Relaxed surfaces of GaAlF6 (C2/m)

Miller indices refer to the conventional cell with roughly a = 12.2 Å, b = 7.0 Å, c = 7.2 Å, beta = 90.1°. A slab's termination, or an adsorbate's site, needn't be the most stable one. Unless it was free, the lattice is the bulk crystal's, which may come from another functional.

A (110) slab (6 Al, 36 F and 6 Ga atoms), relaxed in r2SCAN with the first 19 atoms held:
48
Lattice="7.016 0 0 0.0249 7.1814 0 0 0 26.2542" pbc="T T F"
Al 6.973 0.012 11.837
Ga 6.986 3.603 11.837
F 0.406 5.442 11.805
F 6.55 1.764 11.87
F 1.248 0.303 13.07
F 5.662 3.953 13.108
F 1.271 3.315 13.167
F 5.803 6.902 13.184
F 3.411 3.899 14.412
F 3.512 6.911 14.375
F 5.02 1.77 14.498
F 1.337 5.366 14.671
Ga 1.69 0.018 14.887
Al 5.198 0.018 14.887
Al 1.702 3.609 14.887
Ga 5.21 3.609 14.887
F 2.068 1.852 15.104
F 5.401 5.449 15.277
F 7.009 3.32 15.362
F 2.194 3.909 6.884
F 4.735 0.362 7.019
F 6.832 3.807 8.206
F 1.614 1.655 8.331
F 0.117 6.913 8.295
Ga 1.713 3.586 8.524
F 4.903 5.291 8.523
Ga 5.231 0.011 8.654
Al 1.704 0.024 8.973
F 5.579 1.887 9.042
Al 5.246 3.62 8.951
F 1.927 5.46 9.046
F 3.538 3.284 9.111
F 3.419 0.211 9.311
F 1.171 3.315 10.39
F 5.773 6.92 10.521
F 1.216 0.348 10.608
F 5.597 3.951 10.619
F 6.912 0.312 15.378
F 4.713 0.345 16.595
F 2.055 3.902 16.63
F 4.799 3.265 16.7
F 2.098 6.914 16.721
F 3.849 5.446 17.629
Al 3.462 0.023 17.814
F 3 1.766 17.753
Ga 3.4 3.616 17.895
F 3.693 0.024 19.437
F 3.264 3.712 19.6

A (010) slab (9 Al, 54 F and 9 Ga atoms), relaxed in r2SCAN with the first 32 atoms held:
72
Lattice="7.1815 0 0 -0.0486 12.1272 0 0 0 24.5279" pbc="T T F"
F 5.419 2.677 10.255
F 1.714 9.45 10.255
Al -0.012 3.032 10.499
Ga 3.579 3.032 10.499
Al -0.036 9.095 10.499
Ga 3.554 9.095 10.499
F 1.739 3.387 10.743
F 5.394 8.74 10.743
F 0.283 1.297 10.917
F 6.85 10.83 10.917
F 3.295 1.237 10.994
F 3.838 10.89 10.994
Ga 0 0 12.264
Al 3.591 0 12.264
F 5.346 0.43 12.264
F 6.874 3.387 12.264
F 3.924 3.538 12.264
F 3.209 8.59 12.264
F 0.259 8.741 12.264
F 1.787 11.697 12.264
F 3.295 1.237 13.534
F 3.838 10.89 13.534
F 0.283 1.297 13.611
F 6.85 10.83 13.611
F 1.739 3.387 13.784
F 5.394 8.74 13.784
Al -0.012 3.032 14.029
Ga 3.579 3.032 14.029
Al -0.036 9.095 14.029
Ga 3.554 9.095 14.029
F 5.419 2.677 14.273
F 1.714 9.45 14.273
F 1.729 9.707 6.327
F 5.406 2.569 6.367
F 6.566 4.81 7.535
F 0.526 7.297 7.5
F 4.152 4.825 7.595
F 3.033 7.28 7.557
Al 5.383 3.433 7.747
Ga 1.754 8.741 7.741
F 3.872 2.693 8.617
F 3.358 9.466 8.639
F 6.967 2.767 8.677
F 0.081 9.385 8.7
F 1.819 5.487 8.808
Ga -0.024 6.063 8.792
Al 3.57 6.063 8.761
F 5.317 6.641 8.839
F 3.893 4.854 10.084
F 3.217 7.28 10.065
F 6.859 4.79 10.169
F 0.293 7.341 10.157
F 6.859 4.79 14.359
F 3.893 4.854 14.444
F 0.293 7.341 14.371
F 3.217 7.28 14.463
F 1.819 5.487 15.72
Ga -0.024 6.063 15.736
F 5.317 6.641 15.689
Al 3.57 6.063 15.767
F 0.081 9.385 15.828
F 3.872 2.693 15.911
F 6.967 2.767 15.85
F 3.358 9.466 15.889
Al 5.383 3.433 16.781
Ga 1.754 8.741 16.787
F 4.152 4.825 16.933
F 6.566 4.81 16.993
F 0.526 7.297 17.028
F 3.033 7.28 16.971
F 5.406 2.569 18.161
F 1.729 9.707 18.201

A (110) slab (6 Al, 36 F and 6 Ga atoms), relaxed in r2SCAN with the first 19 atoms held:
48
Lattice="7.016 0 0 0.0249 7.1814 0 0 0 26.0813" pbc="T T F"
Al 6.973 0.012 11.74
Ga 6.986 3.603 11.74
F 0.406 5.442 11.708
F 6.55 1.764 11.773
F 1.248 0.303 12.973
F 5.662 3.953 13.011
F 1.271 3.315 13.07
F 5.803 6.902 13.087
F 3.411 3.899 14.315
F 3.512 6.911 14.278
F 5.02 1.77 14.401
F 1.337 5.366 14.574
Ga 1.69 0.018 14.79
Al 5.198 0.018 14.79
Al 1.702 3.609 14.79
Ga 5.21 3.609 14.79
F 2.068 1.852 15.007
F 5.401 5.449 15.18
F 7.009 3.32 15.265
F 4.819 3.293 6.906
F 2.316 6.801 7.056
F 0.067 3.823 8.087
F 6.963 6.997 8.148
F 1.642 1.811 8.274
F 4.965 5.424 8.365
Al 5.281 3.602 8.474
Al 1.74 7.171 8.579
Ga 1.745 3.57 8.819
F 5.535 1.805 8.868
Ga 5.249 7.169 8.851
F 3.553 3.446 9.111
F 1.827 5.394 9.11
F 3.438 0.258 9.235
F 1.086 0.297 10.33
F 5.812 3.875 10.262
F 1.365 3.185 10.571
F 5.643 6.859 10.618
F 6.913 0.313 15.281
F 4.71 0.343 16.498
F 2.056 3.902 16.533
F 4.802 3.264 16.602
F 2.094 6.913 16.624
F 3.85 5.446 17.531
Al 3.457 0.022 17.717
F 3.002 1.767 17.653
Ga 3.403 3.615 17.797
F 3.657 0.016 19.343
F 3.282 3.705 19.504

A (100) slab (6 Al, 36 F and 6 Ga atoms), relaxed in r2SCAN with the first 19 atoms held:
48
Lattice="7.0586 0 0 0 7.1815 0 0 0 26.1268" pbc="T T F"
F 2.009 1.787 10.944
F 5.05 1.787 10.944
F 3.529 6.922 10.944
Al 1.765 0.036 11.299
Al 5.294 0.036 11.299
Ga 1.765 3.627 11.299
Ga 5.294 3.627 11.299
F 0 0.332 11.653
F 1.52 5.467 11.654
F 5.538 5.467 11.654
F 0 3.282 11.804
F 2.182 0.331 13.034
F 4.877 0.331 13.034
F 2.259 3.344 13.093
F 4.799 3.344 13.093
F 3.529 5.395 13.9
Ga 3.529 0.049 14.33
Al 3.529 3.639 14.33
F 3.529 1.884 14.761
F 7.026 0.405 6.661
F 0.021 3.218 6.763
F 0.003 5.37 8.049
Ga 7.055 0.049 8.336
Al 0.005 3.609 8.351
F 0.001 1.872 8.923
F 1.356 3.877 9.474
F 5.709 3.877 9.473
F 1.403 6.947 9.547
F 5.652 6.945 9.549
F 3.53 3.987 10.821
F 2.19 3.979 15.458
F 4.965 6.9 15.502
F 4.701 3.906 15.706
F 2.254 6.964 15.716
F 7.051 3.958 16.84
F 1.566 1.866 17.018
F 5.513 1.76 17.092
F 0.004 7.001 17.063
Al 5.311 0.022 17.18
Ga 1.763 3.69 17.218
Al 1.796 0.094 17.522
Ga 5.291 3.639 17.554
F 3.639 0.31 17.718
F 1.943 5.446 17.762
F 5.138 5.563 17.776
F 3.424 3.374 17.96
F 1.447 0.417 19.116
F 5.919 3.37 19.159

A (001) slab (12 Al, 72 F and 12 Ga atoms), relaxed in r2SCAN with the first 30 atoms held:
96
Lattice="7.0586 0 0 0 12.1273 0 0 0 28.3028" pbc="T T F"
F 2.009 3.351 12.313
F 5.05 3.351 12.313
F 1.52 9.415 12.313
F 5.538 9.415 12.313
F 0 5.597 12.394
F 3.529 11.661 12.394
F 0 2.484 13.804
F 3.529 8.548 13.804
F 2.259 1.195 13.861
F 4.799 1.195 13.861
F 1.27 7.259 13.861
F 5.789 7.259 13.861
Ga 1.765 2.989 14.151
Ga 5.294 2.989 14.151
Al 0 6.02 14.151
Ga 1.765 9.052 14.151
Ga 5.294 9.052 14.151
Al 3.529 12.084 14.151
F 1.27 4.782 14.442
F 5.789 4.782 14.442
F 2.259 10.846 14.442
F 4.799 10.846 14.442
F 3.529 3.493 14.499
F 0 9.557 14.499
F 3.529 0.38 15.909
F 0 6.444 15.909
F 1.52 2.626 15.99
F 5.538 2.626 15.99
F 2.009 8.69 15.99
F 5.05 8.69 15.99
F 1.63 0.853 6.424
F 6.416 4.372 6.41
F 7.012 8.408 6.391
F 3.826 2.87 7.031
Ga 2.597 1.75 7.511
Al 5.623 4.735 7.787
Ga 7.028 9.426 7.768
F 6.986 11.142 7.92
F 4.191 5.51 7.986
F 3.395 0.532 8.7
F 6.749 5.864 8.661
F 1.531 8.915 8.723
F 5.486 8.888 8.742
F 1.565 2.623 8.801
F 5.673 3.27 8.807
F 3.509 3.362 10.243
F 1.332 4.755 10.292
F 2.191 10.855 10.27
F 4.835 10.864 10.254
F 7.045 9.632 10.433
Ga 3.517 0.037 10.542
Ga 7.016 6.034 10.543
Al 1.727 9.137 10.523
Al 5.298 9.144 10.532
Al 1.75 3.031 10.564
Al 5.28 3.101 10.567
F 5.531 4.881 10.569
F 3.51 8.731 10.615
F 4.898 1.338 10.689
F 1.28 7.376 10.698
F 7.041 2.706 10.834
F 5.743 7.417 10.774
F 2.164 1.296 10.901
F 5.693 4.681 17.402
F 3.512 3.271 17.469
F 2.214 10.688 17.529
F 1.369 4.639 17.614
F 4.809 10.728 17.605
F 2.002 1.096 17.733
Al 1.75 2.877 17.736
Al 5.279 2.946 17.739
F 7.04 9.373 17.687
Ga 7.046 5.941 17.761
Al 1.769 8.961 17.771
Al 5.256 8.968 17.779
Ga 3.487 12.071 17.76
F 3.516 8.472 17.87
F 4.861 1.223 18.01
F 1.305 7.241 18.049
F 5.72 7.249 18.032
F 7.038 2.615 18.06
F 2.144 2.707 19.496
F 5.094 3.354 19.501
F 3.22 0.113 19.642
F 6.924 5.446 19.603
F 1.957 9.217 19.561
F 5.06 9.19 19.58
F 0.661 0.467 20.317
F 3.456 6.963 20.383
Al 2.094 1.242 20.516
Ga 3.499 8.679 20.535
Ga 6.127 4.228 20.792
F 0.297 3.107 21.272
F 2.887 1.605 21.893
F 5.159 5.124 21.879
F 3.483 9.697 21.912
